Relaxed structures from a DFT study of the gas-phase ligand exchange Sc(N(CH3)2)3 + AlH3 → ScH(N(CH3)2)2 + AlH2(N(CH3)2)

They can include metastable forms and fragments. Learned potentials proposed many of the starting structures.

A free molecule (6 C, 18 H, 3 N and 1 Sc atoms, singlet), relaxed in ωB97X-D3(BJ):
28
pbc="F F F"
Sc 0 0.005 0.001
C 3.032 -0.305 -0.167
H 3.773 0.418 0.233
H 3.551 -1.282 -0.259
H 2.774 0.029 -1.187
N 1.848 -0.385 0.663
C 2.167 -0.78 2.02
H 2.678 -1.764 2.057
H 2.832 -0.051 2.527
H 1.25 -0.869 2.628
C -1.534 0.591 -2.578
H -1.23 1.328 -3.349
H -2.129 1.137 -1.826
H -2.212 -0.134 -3.074
N -0.392 -0.053 -1.962
C 0.429 -0.741 -2.937
H 0.854 -0.051 -3.695
H 1.275 -1.253 -2.446
H -0.142 -1.515 -3.489
C -1.222 0.896 2.655
H -1.631 0.198 3.414
H -1.682 1.887 2.847
H -0.14 0.999 2.851
N -1.458 0.44 1.301
C -2.873 0.338 1.006
H -3.393 1.316 1.083
H -3.034 -0.041 -0.017
H -3.392 -0.358 1.697

A free molecule (4 C, 13 H, 2 N and 1 Sc atoms, singlet), relaxed in ωB97X-D3(BJ):
20
pbc="F F F"
Sc -0.875 -0.208 0.531
C 2.239 -0.515 0.859
H 2.839 0.125 1.537
H 2.759 -1.49 0.786
H 2.263 -0.051 -0.14
N 0.876 -0.661 1.319
C 0.787 -1.268 2.635
H -0.271 -1.364 2.948
H 1.302 -0.666 3.41
H 1.227 -2.285 2.659
C 0 1.033 -2.225
H 1.016 0.805 -1.862
H -0.042 2.12 -2.437
H -0.133 0.507 -3.193
N -0.989 0.632 -1.251
C -2.349 0.909 -1.681
H -3.073 0.589 -0.906
H -2.52 1.989 -1.861
H -2.611 0.372 -2.614
H -2.443 -0.574 1.485

The products' complex (1 Al, 6 C, 21 H, 3 N and 1 Sc atoms, singlet), relaxed in ωB97X-D3(BJ):
32
pbc="F F F"
Sc -0.689 0.694 -0.286
C 2.422 1.104 0.018
H 2.54 0.228 -0.635
H 3.311 1.159 0.674
H 2.416 2.009 -0.615
N 1.183 0.993 0.797
C 1.001 2.173 1.657
H 1.002 3.106 1.066
H 0.039 2.121 2.191
H 1.795 2.246 2.421
C -1.879 -0.47 2.166
H -2.906 -0.485 1.759
H -1.665 0.564 2.483
H -1.857 -1.101 3.073
N -0.899 -0.922 1.166
C -1.238 -2.262 0.673
H -1.226 -3.01 1.488
H -2.246 -2.277 0.22
H -0.514 -2.581 -0.088
C 0.529 -1.053 -2.456
H 1.314 -0.714 -3.162
H 0.01 -1.911 -2.931
H 1.041 -1.438 -1.557
N -0.387 0.011 -2.107
C -1.093 0.559 -3.247
H -0.402 0.989 -4
H -1.708 -0.205 -3.763
H -1.774 1.368 -2.925
Al 0.945 -0.694 1.727
H 1.032 -0.484 3.308
H -1.922 2.076 -0.085
H 1.823 -1.795 0.971

An intermediate (1 Al, 6 C, 21 H, 3 N and 1 Sc atoms, singlet), relaxed in ωB97X-D3(BJ):
32
pbc="F F F"
Sc 0.003 -0.624 0.022
C 3.069 -0.743 0.779
H 2.703 -0.579 1.806
H 3.775 0.079 0.542
H 3.654 -1.684 0.782
N 1.964 -0.793 -0.15
C 2.388 -1.006 -1.519
H 1.515 -1.06 -2.2
H 2.941 -1.958 -1.647
H 3.04 -0.191 -1.895
C -0.286 -0.679 3.161
H -0.716 0.165 3.738
H 0.808 -0.542 3.142
H -0.493 -1.605 3.735
N -0.812 -0.742 1.818
C -2.25 -0.92 1.783
H -2.571 -1.854 2.286
H -2.616 -0.987 0.739
H -2.795 -0.081 2.263
C -1.705 1.933 -0.365
H -2.501 1.328 0.089
H -2.188 2.692 -1.008
H -1.174 2.464 0.446
N -0.784 1.084 -1.134
C 0.266 1.904 -1.756
H 0.863 2.432 -0.992
H 0.947 1.277 -2.347
H -0.164 2.663 -2.436
Al -1.646 -0.168 -2.325
H -3.229 -0.119 -2.15
H -1.066 -1.52 -1.456
H -0.94 -0.168 -3.753
